Relaxed structures: amorphous SiO2/HfO2 with an oxide layer of 50% P and 50% Sr

Each slab has the added oxide between SiO2 below and HfO2 above. Learned potentials melted, quenched and relaxed it. DFT then relaxed only its middle, for up to 12 steps.

A slab (Hf24O110P4Si24Sr4), relaxed in r2SCAN:
166
Lattice="10.5 0 0 0 10.5 0 0 0 30" pbc="T T F"
O 10.183 8.895 5.325
O 0.717 1.18 5.548
O 9.416 6.224 5.596
O 10.373 3.712 5.674
O 7.665 4.291 5.945
O 4.187 0.811 6.043
Si 0.645 10.102 6.02
O 5.076 3.48 6.088
Si 9.2 7.764 6.091
O 7.568 8.087 6.145
O 2.51 2.918 6.225
Si 9.216 4.729 6.25
O 2.205 9.547 6.176
Si 0.905 2.618 6.351
O 4.89 8.663 6.498
Si 3.995 2.358 6.617
Si 6.223 4.49 6.693
O 5.842 6.102 6.655
Si 3.746 9.859 6.716
Si 6.169 7.696 6.954
O 10.27 10.38 7.353
O 9.73 7.758 7.626
O 9.373 4.705 7.88
O 0.59 2.769 7.971
O 4.166 2.169 8.237
O 6.368 3.982 8.221
O 3.679 10.112 8.336
Si 9.988 9.17 8.367
O 6.127 0.39 8.518
O 6.428 7.874 8.577
Si 10.389 3.931 8.892
Si 4.596 0.791 8.999
O 0.977 9.071 8.987
O 8.571 9.499 9.044
Si 7.226 10.242 9.539
Si 6.34 4.486 9.754
O 0.783 4.928 9.819
O 6.999 5.904 9.831
O 9.597 3.032 10.038
Si 6.672 7.535 10.158
O 7.827 1.041 10.272
O 4.835 4.383 10.393
Si 1.382 9.79 10.403
O 6.459 9.253 10.534
O 1.487 0.839 10.636
O 4.528 0.992 10.593
Si 8.321 2.442 10.802
O 7.121 3.483 10.774
O 5.313 7.191 11.063
O 8.059 7.557 11.149
O 2.718 9.024 11.051
Si 1.05 5.128 11.431
O 0.118 9.265 11.394
O 2.656 4.94 11.709
Si 4.147 4.38 11.831
O 0.853 6.697 11.924
Si 4.57 1.289 12.153
O 8.611 1.968 12.387
O 4.064 2.827 12.454
O 0.328 4.174 12.459
Si 0.329 8.118 12.492
Sr 0.798 1.923 12.6
Si 5.272 7.015 12.623
Si 8.005 8.223 12.586
Si 3.04 9.134 12.619
O 7.93 9.827 12.719
O 6.035 1.151 12.818
O 4.835 5.447 12.918
O 3.586 0.183 12.966
Si 7.61 0.843 13.097
O 4.074 7.997 13.199
O 9.445 7.887 13.318
O 6.667 7.547 13.384
O 1.632 8.706 13.4
Sr 2.004 6.192 14.515
O 7.962 0.929 14.659
O 1.986 2.603 14.943
O 6.235 2.816 15.335
O 6.005 5.418 15.512
O 10.108 3.029 15.553
O 0.296 7.229 15.829
Sr 4.036 1.614 15.877
Hf 8.336 2.214 16.046
O 3.249 7.721 16.011
P 1.065 3.013 16.087
P 6.145 4.101 16.187
Sr 6.612 7.642 16.189
O 2.185 10.098 16.328
O 1.471 4.462 16.523
O 4.658 9.7 16.614
P 3.227 9.038 16.685
O 8.681 6.262 16.857
P 9.759 7.376 16.883
O 8.966 8.68 16.948
O 7.521 3.947 16.955
O 4.964 3.863 17.177
O 1.183 2.053 17.278
O 8.976 1.093 17.394
O 0.005 7.066 18.292
O 3.015 9.001 18.285
Hf 1.464 0.278 18.401
O 6.478 0.984 18.371
O 3.511 1.097 18.35
O 6.66 8.919 18.412
O 6.398 6.142 18.502
O 3.237 6.302 18.493
Hf 1.368 5.199 18.581
O 10.178 4.291 18.699
Hf 8.406 5.096 18.66
Hf 8.344 10.18 18.693
Hf 5.003 10.141 18.774
O 10.367 9.759 18.894
Hf 4.739 4.963 18.955
O 2.684 3.879 19.203
O 7.536 3.657 19.522
Hf 6.691 7.522 20.031
Hf 6.682 2.09 20.093
Hf 3.302 2.195 20.078
O 4.998 3.365 20.116
Hf 3.136 7.585 20.095
O 1.621 1.066 20.213
Hf 10.357 7.989 20.184
O 4.875 8.671 20.167
O 8.427 8.656 20.169
O 8.207 0.78 20.415
O 1.347 6.243 20.401
O 8.392 6.172 20.382
O 1.62 8.809 20.44
O 4.916 0.82 20.512
O 4.877 6.172 20.574
O 6.666 2.049 22.162
O 3.167 2.051 22.162
O 10.172 2.053 22.164
O 3.165 7.301 22.16
O 6.67 7.297 22.158
O 10.177 7.303 22.161
O 3.163 4.773 22.359
O 6.666 4.771 22.355
O 10.167 4.774 22.355
O 3.168 10.024 22.362
O 6.667 10.021 22.356
O 10.169 10.024 22.36
Hf 1.418 0.639 22.648
Hf 4.916 0.637 22.647
Hf 8.416 0.635 22.647
Hf 1.416 5.89 22.645
Hf 4.914 5.885 22.641
Hf 8.415 5.886 22.643
Hf 3.163 3.3 23.747
Hf 6.663 3.299 23.747
Hf 10.166 3.303 23.747
Hf 3.167 8.549 23.747
Hf 6.667 8.547 23.745
Hf 10.17 8.552 23.749
O 1.417 2.009 24.12
O 4.915 2.004 24.12
O 8.412 2.004 24.119
O 1.417 7.257 24.121
O 4.918 7.252 24.114
O 8.417 7.254 24.114
O 4.915 4.445 24.168
O 8.415 4.447 24.17
O 1.412 4.451 24.174
O 1.419 9.699 24.177
O 4.919 9.694 24.172
O 8.415 9.696 24.173

A slab (Hf24O110P4Si24Sr4), relaxed in r2SCAN:
166
Lattice="10.5 0 0 0 10.5 0 0 0 30" pbc="T T F"
O 1.71 0.561 5.341
O 2.025 3.406 5.468
O 2.77 6.049 5.731
O 9.518 6.581 5.721
O 8.828 3.955 5.779
O 4.935 7.755 5.844
O 2.35 8.626 5.849
O 10.242 9.147 5.815
Si 1.447 2 6.062
O 10.325 1.927 6.185
Si 1.227 9.735 6.184
O 7.623 1.511 6.289
Si 3.375 7.465 6.299
Si 2.111 4.739 6.445
O 7.717 8.217 6.395
Si 9.323 7.994 6.503
Si 8.882 2.516 6.556
Si 9.522 5.212 6.563
Si 6.15 8.318 6.815
O 0.576 4.932 6.943
O 5.924 9.937 6.908
Si 6.875 0.625 7.456
O 2.175 1.933 7.519
O 3.033 4.495 7.74
O 1.116 10.161 7.774
O 8.635 5.38 7.931
O 3.365 7.484 7.925
O 9.944 7.774 8.009
O 8.842 2.826 8.154
O 5.944 7.46 8.195
O 8.086 10.448 8.301
O 5.98 1.523 8.448
Si 1.67 0.915 8.671
Si 8.258 4.146 8.906
Si 4.543 7.228 9.014
O 6.67 3.954 9.129
O 0.176 1.28 9.286
Si 3.389 4.433 9.314
Si 9.249 0.449 9.446
Si 5.8 2.643 9.585
O 4.287 3.138 9.63
Si 10.156 8.07 9.563
O 4.263 5.761 9.651
O 2.787 0.672 9.765
O 9.622 9.509 10.024
O 1.192 8.046 10.128
O 4.515 8.309 10.204
O 2.095 4.2 10.295
O 8.991 4.323 10.311
O 9.327 7.014 10.453
O 8.515 1.281 10.625
O 6.131 1.974 11.038
Si 2.711 0.593 11.394
Si 7.285 0.984 11.627
Si 1.782 3.504 11.739
Si 1.378 8.551 11.684
Si 9.405 4.237 11.841
Si 4.234 8.67 11.759
O 6.978 9.93 11.75
O 1.433 10.179 11.787
O 4.035 10.304 11.878
O 2.543 2.092 11.956
O 0.187 3.271 11.962
Si 9.359 7.124 12.079
O 2.811 8.003 12.201
O 0.105 8.056 12.535
O 8.032 3.781 12.63
O 9.735 5.624 12.586
O 7.925 7.574 12.577
O 5.392 8.162 12.728
O 2.284 4.557 12.861
Si 6.9 8.789 12.973
O 7.705 1.461 13.174
P 7.547 2.87 13.779
O 5.999 3.077 13.885
P 2.468 4.638 14.427
O 7.162 9.335 14.391
O 4.021 4.258 14.47
O 2.279 6.038 14.885
O 8.236 3.157 15.069
P 5.118 3.452 15.209
O 1.631 3.622 15.157
O 10.101 7.847 15.669
O 4.648 2.224 15.882
O 5.96 4.417 15.989
Sr 0.139 5.47 16.176
Sr 3.478 8.659 16.487
Sr 7.138 8.637 16.573
O 5.25 10.22 16.555
O 1.049 9.696 16.719
P 0.28 8.4 16.889
O 5.203 7.102 16.97
Hf 7.684 4.061 17.117
O 8.431 5.947 17.144
O 1.397 7.324 17.341
Sr 1.379 1.592 17.627
O 9.329 3.047 17.674
Hf 5.108 1.071 17.855
O 6.782 2.392 17.883
O 9.746 8.394 18.076
O 3.559 2.481 18.302
O 3.464 10.404 18.563
O 10.069 0.5 18.746
O 3.36 5.223 18.737
Hf 5.153 6.415 18.744
O 6.911 0.046 18.773
O 6.808 4.975 18.788
Hf 8.411 1.571 18.939
O 10.468 5.635 18.922
Hf 8.609 6.738 19.099
O 6.733 7.722 19.198
Hf 1.895 6.625 19.259
O 3.695 7.731 19.353
O 1.311 3.059 19.762
Hf 3.327 3.536 19.883
O 1.349 8.374 20.046
O 5.184 2.827 20.323
O 8.549 3.086 20.267
Hf 3.207 9.538 20.278
Hf 10.35 9.744 20.26
Hf 10.368 4.226 20.418
O 8.833 8.364 20.396
Hf 6.988 9.386 20.422
Hf 6.665 4.038 20.618
O 1.606 0.271 20.781
O 8.505 0.377 20.774
O 1.584 5.443 20.839
O 5.257 5.534 20.781
O 8.584 5.583 20.765
O 5.106 10.055 20.819
O 3.344 2.105 22.394
O 6.845 2.112 22.399
O 10.338 2.109 22.388
O 3.353 7.353 22.389
O 6.86 7.36 22.393
O 10.343 7.355 22.384
O 3.35 4.826 22.59
O 6.849 4.832 22.596
O 10.348 4.826 22.586
O 3.352 10.078 22.581
O 6.85 10.082 22.589
O 10.346 10.081 22.578
Hf 1.597 0.693 22.867
Hf 5.1 0.696 22.88
Hf 8.597 0.7 22.873
Hf 1.599 5.939 22.871
Hf 5.1 5.944 22.878
Hf 8.602 5.948 22.875
Hf 3.345 3.355 23.982
Hf 6.846 3.362 23.986
Hf 10.345 3.356 23.978
Hf 3.351 8.607 23.972
Hf 6.855 8.61 23.978
Hf 10.35 8.609 23.968
O 1.59 2.059 24.343
O 1.599 7.312 24.337
O 5.105 7.313 24.348
O 5.092 2.062 24.355
O 8.598 2.067 24.351
O 1.597 4.503 24.405
O 5.094 4.505 24.41
O 8.599 4.51 24.407
O 8.609 7.316 24.35
O 1.6 9.753 24.392
O 5.1 9.753 24.402
O 8.602 9.76 24.4

A slab (Hf24O110P4Si24Sr4), relaxed in r2SCAN:
166
Lattice="10.5 0 0 0 10.5 0 0 0 30" pbc="T T F"
O 8.546 9.016 5.251
O 9.991 1.163 5.448
O 8.214 6.169 5.481
O 1.482 3.083 5.876
O 9.409 3.753 5.894
Si 7.879 7.685 6.015
Si 9.007 10.452 6.003
O 6.736 4.058 6.077
O 7.59 0.715 6.219
Si 10.462 2.546 6.237
O 2.165 5.665 6.16
O 6.249 7.796 6.17
Si 8.198 4.75 6.324
O 4.088 3.887 6.497
O 3.49 7.952 6.463
Si 2.477 4.132 6.644
O 5.176 10.099 6.686
Si 4.969 8.501 6.908
Si 5.566 3.624 7.125
Si 2.273 7.023 7.058
O 0.841 7.789 7.107
Si 6.334 0.602 7.238
O 9.816 9.944 7.328
O 5.664 2.043 7.438
O 8.616 7.689 7.452
O 10.492 2.224 7.82
Si 10.016 8.405 7.829
O 8.33 4.993 7.941
O 2.137 4.033 8.229
O 5.89 4.426 8.524
O 4.992 8.235 8.497
O 6.987 0.029 8.603
O 2.608 6.528 8.583
Si 7.31 4.896 9.205
Si 0.077 1.648 9.312
Si 2.316 5.159 9.382
O 10.1 8.278 9.413
O 1.04 0.355 9.463
O 9.035 1.407 9.721
O 2.641 8.906 9.797
Si 4.233 8.493 9.905
Si 7.696 0.537 9.965
O 7.17 6.294 10.029
O 7.952 3.889 10.315
O 3.571 4.773 10.295
O 0.767 2.633 10.377
O 0.998 5.187 10.365
O 4.928 9.81 10.602
Si 1.718 9.955 10.633
O 6.583 1.454 10.689
O 8.277 9.754 10.778
Si 9.571 8.77 10.859
O 4.378 7.326 10.983
Si 0.841 3.888 11.365
Si 7.577 6.678 11.548
O 0.446 9.362 11.503
O 2.729 0.182 11.706
O 8.975 7.49 11.658
O 4.895 3.302 11.849
Si 8.317 3.878 11.904
Si 3.707 4.427 11.874
Si 5.989 2.141 12.034
Si 4.261 10.19 12.032
O 9.925 3.822 12.196
O 2.193 3.869 12.289
O 6.428 7.362 12.422
O 7.871 5.341 12.464
Si 4.77 7.266 12.646
O 5.189 0.863 12.742
O 7.401 2.757 12.666
O 4.112 5.718 12.757
O 4.262 8.87 12.991
O 5.119 7.082 14.469
O 7.671 9.156 14.46
O 5.224 3.024 14.729
Sr 7.585 6.705 14.752
Sr 5.427 0.31 15.242
O 9.492 0.221 15.314
O 9.801 8.164 15.387
P 8.775 9.422 15.479
O 3.038 0.367 15.632
O 7.243 4.463 15.558
O 3 7.448 15.72
P 6.166 3.402 15.818
P 4.522 7.343 15.882
O 6.933 2.078 16.245
Sr 9.351 2.434 16.222
Hf 1.015 7.509 16.361
O 5.181 8.637 16.42
O 0.749 5.63 16.577
O 1.068 1.6 16.738
P 2.082 0.431 16.763
O 5.028 6.252 16.83
O 8.078 9.268 16.869
O 1.341 9.529 16.949
O 5.485 3.715 17.219
O 5.743 0.311 18.033
O 2.689 0.659 18.178
O 7.405 7.037 18.241
O 10.256 7.487 18.206
Hf 6.499 8.985 18.173
O 8.395 1.181 18.292
Hf 6.593 2.097 18.423
O 10.281 3.655 18.376
Hf 6.249 5.417 18.418
O 2.196 7.235 18.36
O 2.325 3.843 18.471
O 7.636 3.94 18.459
Hf 0.949 5.381 18.576
Hf 1.086 2.127 18.896
O 0.23 0.292 18.972
Hf 0.916 8.967 19.055
O 4.917 8.345 19.285
O 5.014 2.578 19.63
O 4.692 5.517 19.649
Sr 4.193 0.245 19.947
Hf 8.752 7.254 19.871
Hf 8.995 0.428 20.025
Hf 3.561 3.797 20.042
Hf 8.902 3.794 20.025
O 9.968 5.6 20.007
Hf 3.477 7.213 19.962
O 7.48 9.197 20.014
O 10.11 2.182 20.413
O 2.194 5.554 20.439
O 7.418 5.609 20.419
O 2.345 8.934 20.446
O 9.938 8.886 20.372
O 7.495 2.053 20.455
O 2.339 2.151 20.48
O 3.373 0.318 22.108
O 8.625 0.32 22.117
O 3.372 3.822 22.11
O 8.622 3.823 22.117
O 3.374 7.32 22.109
O 8.624 7.319 22.116
O 0.845 0.325 22.308
O 6.097 0.327 22.308
O 0.844 3.824 22.305
O 6.096 3.826 22.308
O 0.846 7.324 22.307
O 6.098 7.326 22.31
Hf 1.959 2.075 22.593
Hf 7.211 2.076 22.6
Hf 1.96 5.574 22.593
Hf 7.212 5.575 22.602
Hf 1.961 9.074 22.594
Hf 7.213 9.075 22.601
Hf 4.624 0.323 23.694
Hf 9.877 0.324 23.7
Hf 4.625 3.824 23.694
Hf 9.877 3.824 23.699
Hf 4.625 7.324 23.695
Hf 9.877 7.324 23.699
O 0.523 2.075 24.121
O 3.33 2.073 24.064
O 5.771 2.075 24.122
O 8.581 2.076 24.073
O 0.524 5.573 24.12
O 3.332 5.576 24.065
O 5.771 5.574 24.122
O 8.582 5.576 24.075
O 0.523 9.075 24.12
O 3.331 9.072 24.066
O 5.771 9.077 24.121
O 8.583 9.072 24.074

A slab (Hf24O110P4Si24Sr4), relaxed in r2SCAN:
166
Lattice="10.5 0 0 0 10.5 0 0 0 30" pbc="T T F"
O 1.194 2.421 5.338
O 9.444 0.815 5.697
O 1.853 4.984 5.721
O 3.773 2.955 5.763
O 1.628 7.661 5.816
O 3.962 6.274 6.042
O 5.391 8.342 5.972
O 7.312 9.922 5.997
O 5.031 0.62 6.112
Si 2.246 3.444 6.056
O 1.341 10.381 6.117
Si 0.433 1.247 6.16
O 9.752 8.802 6.286
Si 2.404 6.354 6.411
O 6.418 5.698 6.543
Si 8.786 10.09 6.549
Si 0.856 8.887 6.554
Si 5.823 9.786 6.585
Si 4.861 2.137 6.67
O 6.269 3.005 6.682
Si 5.295 6.881 6.685
Si 6.443 4.4 7.535
O 0.125 1.775 7.663
O 2.088 3.343 7.654
O 2.34 6.485 8.04
O 4.353 1.982 8.221
O 1.108 8.76 8.152
O 5.719 9.681 8.214
O 8.699 10.322 8.165
O 5.27 7.155 8.287
O 5.158 4.375 8.53
Si 0.986 2.712 8.643
O 7.704 4.504 8.566
Si 1.553 7.498 9.053
Si 5.941 8.342 9.143
O 0.121 3.906 9.29
Si 4.714 3.027 9.359
O 7.512 8.281 9.444
Si 8.391 9.663 9.591
O 0.393 6.597 9.684
O 1.374 1.719 9.871
O 3.401 3.083 10.247
O 2.483 8.202 10.217
O 7.553 0.337 10.296
O 5.761 2.298 10.335
Si 7.737 4.489 10.251
Si 0.096 5.144 10.302
O 5.022 8.709 10.419
O 9.659 9.199 10.501
O 8.086 2.979 10.772
O 9.053 5.275 10.8
Si 2.602 1.805 10.922
O 3.234 0.287 10.998
Si 7.105 1.71 10.989
O 6.378 5.136 10.96
Si 3.559 9.14 11.023
O 1.087 4.882 11.556
O 3.772 4.949 12.045
P 9.524 8.687 12.029
O 8.512 7.593 12.193
O 2.283 2.595 12.331
Si 5.356 5.294 12.263
O 6.967 1.289 12.535
Si 2.32 4.268 12.51
O 0.359 8.32 12.582
O 3.768 8.759 12.591
O 8.939 10.012 12.676
O 5.43 6.747 12.988
O 6.357 9.282 13.06
O 5.869 4.102 13.259
Si 7.474 10.42 13.27
Si 5.108 8.319 13.433
Sr 9.911 6.037 13.481
O 1.921 4.709 13.982
O 8.004 4.515 14.491
P 6.59 4.053 14.673
O 7.809 0.259 14.789
O 6.456 2.519 15.043
O 4.809 8.44 15.012
O 5.642 4.735 15.648
Sr 3.398 5.929 15.642
Si 7.248 1.277 15.92
O 10.149 6.07 15.911
Sr 0.033 3.186 16.385
O 5.962 0.5 16.562
Sr 4.389 2.503 16.584
O 8.409 1.972 16.726
O 7.907 7.134 16.762
P 9.055 6.138 16.939
Hf 4.563 9.399 16.863
O 3.224 0.397 16.979
O 2.455 4.039 16.987
O 3.182 7.855 17.026
O 8.607 4.667 17.219
O 9.524 6.624 18.363
O 6.053 8.802 18.402
O 5.994 2.81 18.54
O 0.868 2.11 18.597
O 3.936 5.83 18.666
O 1.209 9.312 18.767
O 3.463 2.405 18.93
Hf 7.6 3.901 18.855
Hf 2.614 4.292 18.933
O 1.362 5.935 18.856
Hf 2.651 7.598 18.917
Hf 7.707 7.688 18.901
O 3.72 9.401 18.885
Hf 2.534 0.591 18.958
O 6.826 5.828 18.954
O 8.579 9.828 19.026
O 8.491 1.95 19.339
P 8.241 0.548 19.89
O 9.371 4.225 19.962
Hf 10.49 2.443 20.301
Hf 5.031 2.494 20.289
Hf 5.246 5.859 20.278
Hf 10.45 5.963 20.251
Hf 0.042 9.268 20.343
Hf 5.172 9.265 20.278
O 9.25 7.67 20.441
O 6.842 0.459 20.541
O 4.23 0.613 20.485
O 4.06 7.559 20.507
O 4.049 4.216 20.593
O 1.359 0.624 20.735
O 1.302 4.031 20.69
O 6.62 7.698 20.721
O 6.641 4.005 20.752
O 1.32 7.645 20.768
O 9.353 0.52 20.961
O 0.252 2.352 22.406
O 5.502 2.35 22.408
O 0.251 5.854 22.405
O 5.501 5.853 22.407
O 0.251 9.354 22.404
O 5.501 9.351 22.405
O 2.78 2.345 22.602
O 8.029 2.346 22.603
O 2.779 5.843 22.602
O 8.03 5.844 22.604
O 2.779 9.345 22.602
O 8.029 9.345 22.601
Hf 1.666 0.595 22.891
Hf 6.916 0.594 22.89
Hf 1.667 4.095 22.89
Hf 6.917 4.096 22.891
Hf 1.667 7.595 22.888
Hf 6.917 7.595 22.89
Hf 4.252 2.344 23.992
Hf 9.503 2.345 23.992
Hf 4.252 5.844 23.991
Hf 9.503 5.845 23.99
Hf 4.253 9.343 23.99
Hf 9.502 9.345 23.991
O 0.298 0.6 24.364
O 3.107 0.594 24.416
O 5.548 0.596 24.362
O 8.357 0.595 24.415
O 0.298 4.1 24.36
O 3.106 4.093 24.417
O 5.547 4.099 24.363
O 8.357 4.095 24.419
O 0.298 7.6 24.361
O 3.107 7.593 24.414
O 5.548 7.599 24.363
O 8.358 7.595 24.416

A slab (Hf24O110P4Si24Sr4), relaxed in r2SCAN:
166
Lattice="10.5 0 0 0 10.5 0 0 0 30" pbc="T T F"
O 4.05 3.231 5.378
O 6.595 4.036 5.451
O 1.349 4.02 5.631
O 7.47 6.649 5.641
O 6.12 1.372 5.788
O 5.039 7.69 5.796
O 3.249 5.728 5.861
Si 5.555 2.891 5.963
O 9.084 4.483 6.049
O 6.96 9.418 5.998
Si 2.902 4.169 6.111
Si 7.578 5.099 6.215
Si 6.583 7.89 6.277
O 8.576 0.774 6.469
Si 0.034 3.964 6.615
Si 3.808 7.034 6.625
Si 7.029 0.372 6.724
O 2.605 8.134 6.735
O 0.008 2.388 7.003
O 0.534 10.145 6.967
Si 9.966 0.881 7.279
O 5.448 2.96 7.569
Si 1.488 8.949 7.621
O 2.979 3.756 7.702
O 0.316 5.029 7.806
O 6.995 5.216 7.75
O 6.71 7.757 7.902
O 4.504 6.445 7.999
O 0.514 7.755 8.177
O 6.599 0.377 8.348
Si 4.164 3.02 8.526
Si 6.077 6.374 8.469
O 2.411 9.719 8.706
O 9.461 0.794 8.809
Si 0.559 6.25 8.817
O 3.743 1.508 8.934
Si 2.602 0.583 9.614
O 1.236 1.422 9.747
O 9.681 6.317 9.739
O 4.685 3.789 9.848
O 1.797 5.962 9.828
Si 6.882 10.459 9.86
O 6.117 5.967 10.03
Si 10.28 0.811 10.252
O 7.427 3.641 10.342
Si 5.997 4.414 10.539
O 7.79 9.418 10.485
O 5.84 0.822 10.742
O 3.215 0.297 11.092
O 9.411 1.95 11.056
O 0.013 10.057 11.152
Si 9.623 6.078 11.321
Si 8.62 3.267 11.412
Si 1.978 6.203 11.431
O 9.66 4.494 11.585
O 3.319 7.098 11.568
Si 4.688 0.213 11.732
O 5.011 9.134 11.806
O 0.49 6.764 11.947
O 8.193 6.599 12.002
O 5.716 4.376 12.132
O 2.231 4.841 12.258
Si 4.385 7.85 12.522
O 7.895 3.088 12.86
O 5.79 7.015 12.86
O 4.853 0.905 13.172
O 3.438 3.018 13.257
P 7.279 6.799 13.271
Sr 9.954 9.429 13.343
Si 6.643 3.944 13.378
P 2.646 4.325 13.704
O 3.579 8.235 13.839
O 7.173 5.397 14.013
O 7.851 7.855 14.125
Si 4.438 2.121 14.17
O 5.827 3.054 14.448
O 3.61 5.286 14.354
O 1.653 10.156 14.384
O 1.455 3.872 14.468
Si 2.313 8.763 14.778
O 1.119 7.644 14.916
O 8.989 0.699 15.209
O 3.959 1.716 15.611
Sr 1.157 1.793 15.706
O 9.421 3.228 16.065
O 9.841 9.097 16.105
Sr 4.715 6.409 16.242
O 3.177 8.716 16.172
O 9.059 5.738 16.428
P 8.96 10.302 16.406
Hf 0.046 7.184 16.597
Sr 6.14 1.7 16.837
O 7.506 9.829 16.753
P 8.88 4.297 16.923
O 1.29 5.716 16.968
O 7.36 4.071 17.368
O 9.474 0.49 17.729
O 1.987 0.576 17.966
O 3.968 4.897 18.004
Hf 3.071 9.381 17.995
O 4.744 0.037 18.122
O 6.28 7.313 18.239
O 1.214 8.008 18.246
O 9.11 7.792 18.318
O 9.469 4.17 18.398
O 3.731 7.51 18.52
Hf 2.232 6.023 18.622
Hf 7.375 8.872 18.613
O 7.206 0.49 19.153
O 5.726 2.676 19.374
O 1.944 4.074 19.375
Hf 7.394 4.107 19.503
Hf 4.125 3.985 19.747
Hf 9.192 0.718 19.774
Hf 1.843 0.862 19.876
Hf 5.1 7.151 19.923
Hf 10.304 7.997 19.869
Hf 5.283 0.518 19.953
O 0.287 2.103 19.982
O 5.87 5.266 20.013
O 0.674 6.156 20.033
O 0.439 9.916 20.01
Hf 0.054 4.196 20.084
O 5.901 9.036 20.161
O 3.234 9.781 20.218
O 3.414 2.091 20.418
O 8.361 2.526 20.418
O 8.586 5.464 20.432
O 8.589 9.24 20.375
O 3.453 5.885 20.481
O 9.82 0.579 22.045
O 9.818 4.076 22.047
O 4.567 7.573 22.046
O 9.816 7.574 22.04
O 4.572 0.578 22.052
O 4.569 4.074 22.052
O 2.042 0.578 22.245
O 7.289 0.574 22.242
O 2.039 4.075 22.246
O 7.288 4.073 22.245
O 2.035 7.575 22.235
O 7.287 7.574 22.235
Hf 3.155 2.327 22.536
Hf 8.404 2.324 22.529
Hf 3.152 5.827 22.53
Hf 8.402 5.825 22.524
Hf 3.153 9.324 22.527
Hf 8.402 9.324 22.522
Hf 0.566 0.574 23.633
Hf 5.817 0.572 23.637
Hf 0.564 4.075 23.635
Hf 5.816 4.073 23.637
Hf 0.564 7.575 23.627
Hf 5.816 7.572 23.63
O 4.518 2.328 24.016
O 9.767 2.327 24.007
O 4.517 5.828 24.007
O 9.765 5.83 24.003
O 4.519 9.323 24.002
O 9.768 9.326 23.997
O 1.709 2.325 24.06
O 6.961 2.321 24.056
O 1.708 5.828 24.054
O 6.961 5.825 24.051
O 1.71 9.322 24.052
O 6.962 9.32 24.052
